Relaxed structures from a DFT study of trimethylamine adsorbed on amorphous HfO2 with 6.7 OH per nm²

They can include metastable forms and reference structures, such as a clean host or a free molecule. Learned potentials proposed many of the starting structures, and made any amorphous part.

A slab (C3H23Hf28NO63), relaxed in r2SCAN+rVV10 with the first 49 atoms held:
118
Lattice="11.0452 0 0 -0.3012 10.8186 0 0 0 32.5" pbc="T T F"
H 3.936 6.808 6
O 4.146 7.474 6.655
H 0.503 1.544 7.021
H 2.618 3.776 7.006
O 1.034 0.885 7.479
O 1.971 3.436 7.627
H 6.892 8.544 7.691
O 1.544 9.102 7.87
O 9.528 8.735 8.066
Hf 3.057 7.979 8.209
H 4.377 10.627 8.22
O 2.018 6.307 8.3
O 4.565 9.685 8.312
O 6.901 8.256 8.61
Hf -0.088 9.996 8.558
O 10.165 4.413 8.75
Hf 2.333 1.742 8.914
O 4.261 1.958 8.916
Hf 1.026 4.792 8.981
H 6.879 6.044 8.958
O 9.872 0.572 9.287
O 6.962 5.309 9.578
O 7.57 2.533 9.751
Hf 8.725 8.243 9.782
O 1.72 0.124 9.932
Hf 5.617 9.168 10.042
O 1.548 3.061 10.13
Hf 8.717 4.309 10.109
O 3.958 7.954 10.117
Hf 5.618 2.347 10.356
O 9.403 6.454 10.39
O 10.53 9.066 10.431
O 5.564 0.263 10.567
Hf 8.797 1.012 10.78
O 7.66 9.826 10.836
O 0.983 5.385 10.872
O 5.046 4.194 10.951
O 6.887 7.56 10.973
O 9.74 2.813 11.216
Hf 6.206 5.764 11.69
O 1.466 8.172 11.661
Hf 0.732 10.249 11.7
Hf -0.152 6.857 11.828
Hf 0.517 3.438 11.92
O 7.726 4.499 11.956
O 4.279 2.08 12.061
O 6.846 1.814 12.203
Hf 3.387 7.977 12.179
O 5.192 9.052 12.168
O 9.963 0.163 12.246
O 0.988 1.478 12.335
O 4.178 6.113 12.335
O 2.794 10.162 12.541
Hf 5.186 0.301 12.637
O 10.288 5.042 12.585
Hf 4.032 3.993 12.774
O 9.392 8.092 12.791
Hf 7.366 8.721 12.77
O 2.087 3.895 13.152
O 6.731 6.893 13.479
Hf 7.478 3.118 13.618
O 5.78 4.247 13.614
O 6.681 10.471 13.558
O 0.448 9.892 13.714
O 0.382 6.87 13.915
Hf 10.773 1.057 13.962
O -0.082 3.154 14.193
O 3.007 8.11 14.249
O 8.851 1.715 14.267
O 4.381 0.196 14.499
Hf 10.213 5.151 14.566
Hf 10.142 8.575 14.732
Hf 2.234 10.078 14.734
O 8.279 4.681 14.818
H 5.804 4.838 14.945
O 7.939 8.755 14.871
O 3.188 5.226 15.019
O 1.548 1.227 15.065
Hf 1.846 3.318 15.134
O 6.567 1.898 15.161
O 3.888 2.879 15.232
Hf 7.941 0.155 15.262
O 9.655 10.491 15.34
Hf 7.407 6.689 15.382
Hf 1.907 6.809 15.377
O 9.448 6.823 15.622
O 0.727 5.039 15.809
O 5.881 5.276 15.868
O 0.97 8.617 15.863
Hf 4.89 1.325 16.057
O 6.058 10.582 16.614
H 9.775 2.794 16.686
O 3.075 10.669 16.689
Hf 4.149 4.677 16.785
H 5.924 9.636 16.808
H 10.813 1.35 16.853
O 6.598 7.633 16.96
O 2.304 3.583 17.228
O 2.918 6.446 17.186
C 10.017 1.934 17.313
H 2.458 10.711 17.423
N 8.813 1.105 17.472
H 1.626 4.19 17.55
H 6.012 7.115 17.534
O 4.898 2.777 17.622
H 7.514 2.751 17.58
H 9.661 10.193 17.79
H 3.123 6.903 18.005
C 7.82 1.906 18.196
H 10.368 2.294 18.291
C 8.851 10.735 18.276
H 6.955 1.285 18.415
H 7.978 10.085 18.356
O 4.873 5.503 18.498
H 4.898 2.742 18.58
H 5.649 5.14 18.931
H 8.243 2.274 19.142
H 9.473 0.212 19.284

A slab (C3H23Hf28NO63), relaxed in r2SCAN+rVV10 with the first 49 atoms held:
118
Lattice="11.0452 0 0 -0.3012 10.8186 0 0 0 32.5" pbc="T T F"
H 3.936 6.808 6
O 4.146 7.474 6.655
H 0.503 1.544 7.021
H 2.618 3.776 7.006
O 1.034 0.885 7.479
O 1.971 3.436 7.627
H 6.892 8.544 7.691
O 1.544 9.102 7.87
O 9.528 8.735 8.066
Hf 3.057 7.979 8.209
H 4.377 10.627 8.22
O 2.018 6.307 8.3
O 4.565 9.685 8.312
O 6.901 8.256 8.61
Hf -0.088 9.996 8.558
O 10.165 4.413 8.75
Hf 2.333 1.742 8.914
O 4.261 1.958 8.916
Hf 1.026 4.792 8.981
H 6.879 6.044 8.958
O 9.872 0.572 9.287
O 6.962 5.309 9.578
O 7.57 2.533 9.751
Hf 8.725 8.243 9.782
O 1.72 0.124 9.932
Hf 5.617 9.168 10.042
O 1.548 3.061 10.13
Hf 8.717 4.309 10.109
O 3.958 7.954 10.117
Hf 5.618 2.347 10.356
O 9.403 6.454 10.39
O 10.53 9.066 10.431
O 5.564 0.263 10.567
Hf 8.797 1.012 10.78
O 7.66 9.826 10.836
O 0.983 5.385 10.872
O 5.046 4.194 10.951
O 6.887 7.56 10.973
O 9.74 2.813 11.216
Hf 6.206 5.764 11.69
O 1.466 8.172 11.661
Hf 0.732 10.249 11.7
Hf -0.152 6.857 11.828
Hf 0.517 3.438 11.92
O 7.726 4.499 11.956
O 4.279 2.08 12.061
O 6.846 1.814 12.203
Hf 3.387 7.977 12.179
O 5.192 9.052 12.168
O 9.964 0.163 12.246
O 0.989 1.479 12.336
O 4.178 6.114 12.336
O 2.794 10.162 12.539
Hf 5.184 0.3 12.637
O 10.288 5.042 12.584
Hf 4.032 3.992 12.776
O 9.392 8.092 12.791
Hf 7.366 8.722 12.771
O 2.087 3.897 13.153
O 6.731 6.893 13.479
Hf 7.479 3.118 13.617
O 5.782 4.248 13.613
O 6.679 10.471 13.559
O 0.448 9.893 13.715
O 0.382 6.87 13.915
Hf 10.772 1.057 13.962
O -0.082 3.155 14.192
O 3.006 8.112 14.25
O 8.851 1.715 14.266
O 4.378 0.196 14.499
Hf 10.214 5.151 14.566
Hf 10.141 8.576 14.732
Hf 2.233 10.076 14.736
O 8.279 4.681 14.818
H 5.807 4.834 14.945
O 7.939 8.755 14.87
O 3.19 5.23 15.019
O 1.547 1.229 15.067
Hf 1.847 3.316 15.132
O 6.566 1.901 15.161
O 3.889 2.881 15.224
Hf 7.94 0.156 15.262
O 9.654 10.491 15.341
Hf 7.408 6.686 15.382
Hf 1.907 6.809 15.377
O 9.448 6.823 15.622
O 0.728 5.038 15.809
O 5.884 5.27 15.87
O 0.97 8.618 15.864
Hf 4.89 1.327 16.054
O 6.057 10.584 16.612
H 9.778 2.795 16.681
O 3.075 10.67 16.689
Hf 4.148 4.679 16.782
H 5.922 9.638 16.807
H 10.812 1.35 16.855
O 6.596 7.631 16.958
O 2.306 3.582 17.227
O 2.918 6.447 17.186
C 10.016 1.937 17.311
H 2.461 10.707 17.426
N 8.81 1.112 17.47
H 1.627 4.19 17.545
H 6.011 7.115 17.533
O 4.891 2.773 17.624
H 7.514 2.763 17.57
H 9.65 10.197 17.797
H 3.121 6.899 18.008
C 7.817 1.919 18.189
H 10.365 2.3 18.288
C 8.842 10.745 18.279
H 6.948 1.303 18.407
H 7.966 10.099 18.36
O 4.871 5.502 18.498
H 4.821 2.726 18.579
H 5.644 5.131 18.928
H 8.237 2.289 19.134
H 9.462 0.225 19.286

A slab (C3H23Hf28NO63), relaxed in r2SCAN+rVV10 with the first 49 atoms held:
118
Lattice="11.0452 0 0 -0.3012 10.8186 0 0 0 32.5" pbc="T T F"
H 3.936 6.808 6
O 4.146 7.474 6.655
H 0.503 1.544 7.021
H 2.618 3.776 7.006
O 1.034 0.885 7.479
O 1.971 3.436 7.627
H 6.892 8.544 7.691
O 1.544 9.102 7.87
O 9.528 8.735 8.066
Hf 3.057 7.979 8.209
H 4.377 10.627 8.22
O 2.018 6.307 8.3
O 4.565 9.685 8.312
O 6.901 8.256 8.61
Hf -0.088 9.996 8.558
O 10.165 4.413 8.75
Hf 2.333 1.742 8.914
O 4.261 1.958 8.916
Hf 1.026 4.792 8.981
H 6.879 6.044 8.958
O 9.872 0.572 9.287
O 6.962 5.309 9.578
O 7.57 2.533 9.751
Hf 8.725 8.243 9.782
O 1.72 0.124 9.932
Hf 5.617 9.168 10.042
O 1.548 3.061 10.13
Hf 8.717 4.309 10.109
O 3.958 7.954 10.117
Hf 5.618 2.347 10.356
O 9.403 6.454 10.39
O 10.53 9.066 10.431
O 5.564 0.263 10.567
Hf 8.797 1.012 10.78
O 7.66 9.826 10.836
O 0.983 5.385 10.872
O 5.046 4.194 10.951
O 6.887 7.56 10.973
O 9.74 2.813 11.216
Hf 6.206 5.764 11.69
O 1.466 8.172 11.661
Hf 0.732 10.249 11.7
Hf -0.152 6.857 11.828
Hf 0.517 3.438 11.92
O 7.726 4.499 11.956
O 4.279 2.08 12.061
O 6.846 1.814 12.203
Hf 3.387 7.977 12.179
O 5.192 9.052 12.168
O 9.959 0.163 12.262
O 0.982 1.479 12.341
O 4.176 6.114 12.334
O 2.795 10.18 12.549
Hf 5.153 0.3 12.636
O 10.296 5.04 12.596
Hf 7.388 8.697 12.741
Hf 4.032 3.995 12.786
O 9.412 8.093 12.796
O 2.085 3.889 13.152
O 6.744 6.888 13.467
O 6.697 10.46 13.48
Hf 7.488 3.131 13.598
O 5.789 4.261 13.609
O 0.453 9.907 13.73
O 0.397 6.869 13.921
Hf 10.789 1.062 13.989
O -0.071 3.156 14.224
O 3.02 8.114 14.242
O 8.863 1.729 14.26
O 4.441 0.141 14.53
Hf 10.237 5.157 14.582
O 8.295 4.694 14.815
Hf 10.167 8.601 14.757
O 7.943 8.767 14.837
Hf 2.257 10.093 14.76
H 5.811 4.896 14.908
O 3.207 5.204 15.009
Hf 7.907 0.132 15.136
O 1.564 1.226 15.073
O 6.568 1.867 15.077
Hf 1.863 3.327 15.145
O 3.893 2.849 15.199
Hf 7.431 6.716 15.378
Hf 1.94 6.803 15.374
O 9.627 10.524 15.398
O 9.471 6.842 15.625
O 0.754 5.037 15.832
O 5.89 5.342 15.831
O 0.997 8.624 15.862
Hf 4.924 1.366 16.075
O 3.112 10.724 16.709
O 6.231 10.705 16.698
H 8.71 2.57 16.796
Hf 4.215 4.676 16.786
O 6.669 7.654 16.977
H 6.121 9.776 16.977
O 2.416 3.534 17.227
O 2.986 6.476 17.151
H 8.36 4.806 17.308
H 2.501 10.796 17.448
O 5.206 2.879 17.518
H 6.097 7.147 17.571
H 1.752 4.072 17.673
C 8.66 2.312 17.857
H 6.133 3.03 17.883
H 8.291 1.29 17.972
H 3.162 6.904 17.992
H 9.678 2.363 18.277
C 8.246 4.604 18.372
N 7.751 3.238 18.529
O 4.858 5.507 18.522
H 7.54 5.32 18.794
H 9.225 4.738 18.858
H 5.351 4.948 19.125
C 7.623 2.894 19.941
H 7.223 1.884 20.038
H 6.936 3.588 20.429
H 8.59 2.942 20.463

A slab (C3H23Hf28NO63), relaxed in r2SCAN+rVV10 with the first 49 atoms held:
118
Lattice="11.0452 0 0 -0.3012 10.8186 0 0 0 32.5" pbc="T T F"
H 3.936 6.808 6
O 4.146 7.474 6.655
H 0.503 1.544 7.021
H 2.618 3.776 7.006
O 1.034 0.885 7.479
O 1.971 3.436 7.627
H 6.892 8.544 7.691
O 1.544 9.102 7.87
O 9.528 8.735 8.066
Hf 3.057 7.979 8.209
H 4.377 10.627 8.22
O 2.018 6.307 8.3
O 4.565 9.685 8.312
O 6.901 8.256 8.61
Hf -0.088 9.996 8.558
O 10.165 4.413 8.75
Hf 2.333 1.742 8.914
O 4.261 1.958 8.916
Hf 1.026 4.792 8.981
H 6.879 6.044 8.958
O 9.872 0.572 9.287
O 6.962 5.309 9.578
O 7.57 2.533 9.751
Hf 8.725 8.243 9.782
O 1.72 0.124 9.932
Hf 5.617 9.168 10.042
O 1.548 3.061 10.13
Hf 8.717 4.309 10.109
O 3.958 7.954 10.117
Hf 5.618 2.347 10.356
O 9.403 6.454 10.39
O 10.53 9.066 10.431
O 5.564 0.263 10.567
Hf 8.797 1.012 10.78
O 7.66 9.826 10.836
O 0.983 5.385 10.872
O 5.046 4.194 10.951
O 6.887 7.56 10.973
O 9.74 2.813 11.216
Hf 6.206 5.764 11.69
O 1.466 8.172 11.661
Hf 0.732 10.249 11.7
Hf -0.152 6.857 11.828
Hf 0.517 3.438 11.92
O 7.726 4.499 11.956
O 4.279 2.08 12.061
O 6.846 1.814 12.203
Hf 3.387 7.977 12.179
O 5.192 9.052 12.168
O 9.955 0.162 12.264
O 0.977 1.478 12.339
O 4.171 6.112 12.329
O 2.799 10.174 12.54
Hf 5.154 0.3 12.628
O 10.298 5.038 12.594
Hf 7.381 8.696 12.745
Hf 4.023 4.006 12.757
O 9.405 8.09 12.788
O 2.089 3.863 13.164
O 6.729 6.882 13.467
O 6.689 10.457 13.486
Hf 7.468 3.116 13.623
O 5.76 4.234 13.616
O 0.454 9.906 13.736
O 0.39 6.871 13.917
Hf 10.788 1.061 13.99
O -0.075 3.155 14.232
O 3.015 8.113 14.247
O 8.859 1.724 14.264
O 4.427 0.178 14.509
Hf 10.22 5.15 14.579
Hf 10.155 8.593 14.747
O 8.275 4.697 14.805
O 7.938 8.759 14.834
Hf 2.261 10.097 14.777
H 5.785 4.866 14.932
O 3.194 5.189 15.022
Hf 7.905 0.13 15.141
O 1.565 1.231 15.074
O 6.56 1.853 15.105
Hf 1.86 3.33 15.167
O 3.89 2.853 15.355
Hf 7.416 6.691 15.376
Hf 1.928 6.804 15.374
O 9.625 10.517 15.4
O 9.455 6.836 15.618
O 0.739 5.052 15.823
O 5.871 5.309 15.85
O 0.977 8.61 15.875
Hf 4.91 1.292 16.111
O 3.126 10.673 16.686
O 6.249 10.686 16.72
Hf 4.181 4.655 16.808
O 6.643 7.64 16.964
H 6.156 9.755 16.999
O 2.953 6.451 17.172
O 2.32 3.604 17.271
H 6.049 7.134 17.539
H -0.154 10.676 17.538
H 2.511 10.705 17.5
O 5.034 2.789 17.635
H 1.657 4.217 17.611
H 0.702 1.487 17.947
H 3.184 6.925 17.975
C 0.545 0.481 18.338
H 5.497 2.808 18.473
O 4.903 5.523 18.498
H 0.985 8.776 18.466
N 1.524 10.763 18.788
H 5.646 5.192 19.005
H 10.861 0.524 19.162
H 2.582 1.806 19.347
C 1.378 9.396 19.273
H 2.355 9.013 19.575
C 2.44 0.815 19.781
H 3.413 0.411 20.068
H 0.7 9.339 20.139
H 1.821 0.906 20.687

A slab (C3H23Hf28NO63), relaxed in r2SCAN+rVV10 with the first 49 atoms held:
118
Lattice="11.0452 0 0 -0.3012 10.8186 0 0 0 32.5" pbc="T T F"
H 3.936 6.808 6
O 4.146 7.474 6.655
H 0.503 1.544 7.021
H 2.618 3.776 7.006
O 1.034 0.885 7.479
O 1.971 3.436 7.627
H 6.892 8.544 7.691
O 1.544 9.102 7.87
O 9.528 8.735 8.066
Hf 3.057 7.979 8.209
H 4.377 10.627 8.22
O 2.018 6.307 8.3
O 4.565 9.685 8.312
O 6.901 8.256 8.61
Hf -0.088 9.996 8.558
O 10.165 4.413 8.75
Hf 2.333 1.742 8.914
O 4.261 1.958 8.916
Hf 1.026 4.792 8.981
H 6.879 6.044 8.958
O 9.872 0.572 9.287
O 6.962 5.309 9.578
O 7.57 2.533 9.751
Hf 8.725 8.243 9.782
O 1.72 0.124 9.932
Hf 5.617 9.168 10.042
O 1.548 3.061 10.13
Hf 8.717 4.309 10.109
O 3.958 7.954 10.117
Hf 5.618 2.347 10.356
O 9.403 6.454 10.39
O 10.53 9.066 10.431
O 5.564 0.263 10.567
Hf 8.797 1.012 10.78
O 7.66 9.826 10.836
O 0.983 5.385 10.872
O 5.046 4.194 10.951
O 6.887 7.56 10.973
O 9.74 2.813 11.216
Hf 6.206 5.764 11.69
O 1.466 8.172 11.661
Hf 0.732 10.249 11.7
Hf -0.152 6.857 11.828
Hf 0.517 3.438 11.92
O 7.726 4.499 11.956
O 4.279 2.08 12.061
O 6.846 1.814 12.203
Hf 3.387 7.977 12.179
O 5.192 9.052 12.168
O 9.964 0.163 12.246
O 0.989 1.478 12.335
O 4.178 6.113 12.335
O 2.795 10.161 12.54
Hf 5.182 0.3 12.638
O 10.288 5.041 12.584
Hf 4.031 3.995 12.772
O 9.392 8.092 12.79
Hf 7.365 8.722 12.771
O 2.087 3.892 13.154
O 6.73 6.892 13.479
Hf 7.476 3.116 13.619
O 5.778 4.244 13.615
O 6.679 10.47 13.558
O 0.449 9.892 13.715
O 0.381 6.869 13.915
Hf 10.773 1.057 13.962
O -0.083 3.154 14.193
O 3.007 8.11 14.249
O 8.851 1.714 14.266
O 4.378 0.199 14.5
Hf 10.212 5.15 14.565
Hf 10.143 8.575 14.731
Hf 2.233 10.076 14.737
O 8.277 4.68 14.818
H 5.803 4.835 14.948
O 7.938 8.754 14.87
O 3.188 5.223 15.019
O 1.547 1.227 15.067
Hf 1.846 3.317 15.136
O 6.566 1.896 15.162
O 3.886 2.878 15.247
Hf 7.94 0.154 15.262
O 9.654 10.49 15.34
Hf 7.406 6.687 15.382
Hf 1.908 6.806 15.377
O 9.446 6.822 15.621
O 0.726 5.039 15.808
O 5.881 5.273 15.871
O 0.97 8.616 15.863
Hf 4.891 1.32 16.062
O 6.06 10.579 16.615
H 9.782 2.791 16.682
O 3.075 10.663 16.69
Hf 4.148 4.672 16.787
H 5.929 9.631 16.81
H 10.815 1.345 16.855
O 6.594 7.634 16.957
O 2.3 3.584 17.231
O 2.918 6.444 17.186
C 10.02 1.932 17.312
H 2.461 10.702 17.427
N 8.813 1.108 17.47
H 6.008 7.117 17.531
O 4.897 2.773 17.627
H 7.517 2.758 17.569
H 1.623 4.191 17.554
H 9.651 10.19 17.795
H 3.121 6.901 18.005
C 7.821 1.914 18.19
H 10.37 2.294 18.289
C 8.845 10.74 18.279
H 6.954 1.297 18.41
H 7.968 10.096 18.363
O 4.874 5.5 18.499
H 4.947 2.748 18.583
H 5.654 5.146 18.933
H 8.242 2.287 19.134
H 9.469 0.219 19.286

A slab (C3H23Hf28NO63), relaxed in r2SCAN+rVV10 with the first 49 atoms held:
118
Lattice="11.0452 0 0 -0.3012 10.8186 0 0 0 32.5" pbc="T T F"
H 3.936 6.808 6
O 4.146 7.474 6.655
H 0.503 1.544 7.021
H 2.618 3.776 7.006
O 1.034 0.885 7.479
O 1.971 3.436 7.627
H 6.892 8.544 7.691
O 1.544 9.102 7.87
O 9.528 8.735 8.066
Hf 3.057 7.979 8.209
H 4.377 10.627 8.22
O 2.018 6.307 8.3
O 4.565 9.685 8.312
O 6.901 8.256 8.61
Hf -0.088 9.996 8.558
O 10.165 4.413 8.75
Hf 2.333 1.742 8.914
O 4.261 1.958 8.916
Hf 1.026 4.792 8.981
H 6.879 6.044 8.958
O 9.872 0.572 9.287
O 6.962 5.309 9.578
O 7.57 2.533 9.751
Hf 8.725 8.243 9.782
O 1.72 0.124 9.932
Hf 5.617 9.168 10.042
O 1.548 3.061 10.13
Hf 8.717 4.309 10.109
O 3.958 7.954 10.117
Hf 5.618 2.347 10.356
O 9.403 6.454 10.39
O 10.53 9.066 10.431
O 5.564 0.263 10.567
Hf 8.797 1.012 10.78
O 7.66 9.826 10.836
O 0.983 5.385 10.872
O 5.046 4.194 10.951
O 6.887 7.56 10.973
O 9.74 2.813 11.216
Hf 6.206 5.764 11.69
O 1.466 8.172 11.661
Hf 0.732 10.249 11.7
Hf -0.152 6.857 11.828
Hf 0.517 3.438 11.92
O 7.726 4.499 11.956
O 4.279 2.08 12.061
O 6.846 1.814 12.203
Hf 3.387 7.977 12.179
O 5.192 9.052 12.168
O 9.962 0.164 12.263
O 0.98 1.479 12.342
O 4.169 6.113 12.319
Hf 5.149 0.299 12.631
O 2.801 10.185 12.551
O 10.331 5.035 12.653
Hf 7.385 8.701 12.739
Hf 4.024 4.013 12.758
O 9.411 8.092 12.788
O 2.093 3.848 13.158
O 6.717 6.899 13.456
O 6.691 10.461 13.486
Hf 7.491 3.132 13.597
O 5.772 4.234 13.597
O 0.462 9.903 13.73
O 0.392 6.884 13.935
Hf 10.807 1.061 13.997
O 8.872 1.728 14.25
O 3.052 8.118 14.231
O -0.054 3.139 14.284
O 4.451 0.157 14.537
O 8.248 4.741 14.727
Hf 10.227 5.125 14.669
Hf 10.176 8.583 14.748
O 7.953 8.764 14.827
Hf 2.262 10.093 14.764
H 5.789 4.897 14.873
O 3.249 5.183 14.981
Hf 7.928 0.128 15.131
O 1.6 1.213 15.072
O 6.596 1.873 15.118
Hf 1.895 3.332 15.158
O 3.929 2.848 15.328
Hf 1.967 6.805 15.348
Hf 7.43 6.705 15.356
O 9.642 10.518 15.397
O 9.47 6.843 15.644
O 0.844 5.066 15.792
O 5.879 5.339 15.797
O 1.027 8.619 15.858
Hf 4.955 1.317 16.098
O 3.145 10.669 16.719
O 6.281 10.698 16.719
H 9.633 2.195 16.76
Hf 4.229 4.669 16.779
H 7.646 3.578 16.916
O 6.686 7.621 16.978
H 6.19 9.771 17.011
O 2.996 6.449 17.145
O 2.417 3.572 17.255
H 0.142 2.797 17.36
N 9.605 4.198 17.364
C 10.108 2.834 17.507
H 2.551 10.706 17.473
O 5.12 2.816 17.609
C 8.176 4.184 17.649
H 7.776 5.2 17.625
H 6.095 7.116 17.558
H 1.783 4.151 17.689
H 3.23 6.919 17.949
H 0.269 5.192 18.084
H 9.815 6.089 18.228
C 10.256 5.096 18.318
H 5.726 2.857 18.35
H 9.896 2.425 18.508
O 4.952 5.544 18.467
H 7.987 3.787 18.665
H 5.555 5.158 19.103
H 10.137 4.738 19.352

A slab (H14Hf28O63), relaxed in r2SCAN+rVV10 with the first 49 atoms held:
105
Lattice="11.0452 0 0 -0.3012 10.8186 0 0 0 32.5" pbc="T T F"
H 3.936 6.808 6
O 4.146 7.474 6.655
H 0.503 1.544 7.021
H 2.618 3.776 7.006
O 1.034 0.885 7.479
O 1.971 3.436 7.627
H 6.892 8.544 7.691
O 1.544 9.102 7.87
O 9.528 8.735 8.066
Hf 3.057 7.979 8.209
H 4.377 10.627 8.22
O 2.018 6.307 8.3
O 4.565 9.685 8.312
O 6.901 8.256 8.61
Hf -0.088 9.996 8.558
O 10.165 4.413 8.75
Hf 2.333 1.742 8.914
O 4.261 1.958 8.916
Hf 1.026 4.792 8.981
H 6.879 6.044 8.958
O 9.872 0.572 9.287
O 6.962 5.309 9.578
O 7.57 2.533 9.751
Hf 8.725 8.243 9.782
O 1.72 0.124 9.932
Hf 5.617 9.168 10.042
O 1.548 3.061 10.13
Hf 8.717 4.309 10.109
O 3.958 7.954 10.117
Hf 5.618 2.347 10.356
O 9.403 6.454 10.39
O 10.53 9.066 10.431
O 5.564 0.263 10.567
Hf 8.797 1.012 10.78
O 7.66 9.826 10.836
O 0.983 5.385 10.872
O 5.046 4.194 10.951
O 6.887 7.56 10.973
O 9.74 2.813 11.216
Hf 6.206 5.764 11.69
O 1.466 8.172 11.661
Hf 0.732 10.249 11.7
Hf -0.152 6.857 11.828
Hf 0.517 3.438 11.92
O 7.726 4.499 11.956
O 4.279 2.08 12.061
O 6.846 1.814 12.203
Hf 3.387 7.977 12.179
O 5.192 9.052 12.168
O 9.958 0.164 12.262
O 0.98 1.478 12.338
O 4.173 6.113 12.328
O 2.797 10.178 12.55
Hf 5.154 0.3 12.635
O 10.298 5.037 12.594
Hf 7.383 8.695 12.746
Hf 4.025 4.006 12.764
O 9.406 8.091 12.791
O 2.09 3.868 13.161
O 6.732 6.883 13.467
O 6.69 10.458 13.488
Hf 7.481 3.124 13.611
O 5.769 4.236 13.612
O 0.451 9.903 13.728
O 0.391 6.87 13.917
Hf 10.791 1.063 13.99
O -0.07 3.154 14.232
O 3.019 8.109 14.24
O 8.861 1.723 14.26
O 4.433 0.152 14.533
Hf 10.226 5.151 14.58
O 8.282 4.698 14.802
Hf 10.158 8.593 14.752
O 7.94 8.761 14.835
Hf 2.248 10.085 14.761
H 5.795 4.863 14.927
O 3.202 5.194 15.015
Hf 7.914 0.127 15.14
O 1.574 1.224 15.069
O 6.565 1.862 15.094
Hf 1.864 3.329 15.165
O 3.902 2.856 15.319
Hf 7.42 6.691 15.378
Hf 1.932 6.8 15.373
O 9.63 10.518 15.392
O 9.461 6.837 15.618
O 0.748 5.049 15.82
O 5.88 5.307 15.845
O 0.995 8.618 15.858
Hf 4.932 1.322 16.091
O 3.118 10.674 16.71
O 6.251 10.701 16.715
Hf 4.189 4.669 16.808
O 6.648 7.636 16.963
H 6.159 9.774 17.007
O 2.964 6.46 17.162
O 2.35 3.589 17.251
H 2.517 10.724 17.458
O 5.059 2.805 17.615
H 1.681 4.161 17.642
H 6.07 7.131 17.555
H 3.162 6.916 17.984
H 5.546 2.818 18.441
O 4.897 5.534 18.498
H 5.577 5.185 19.076
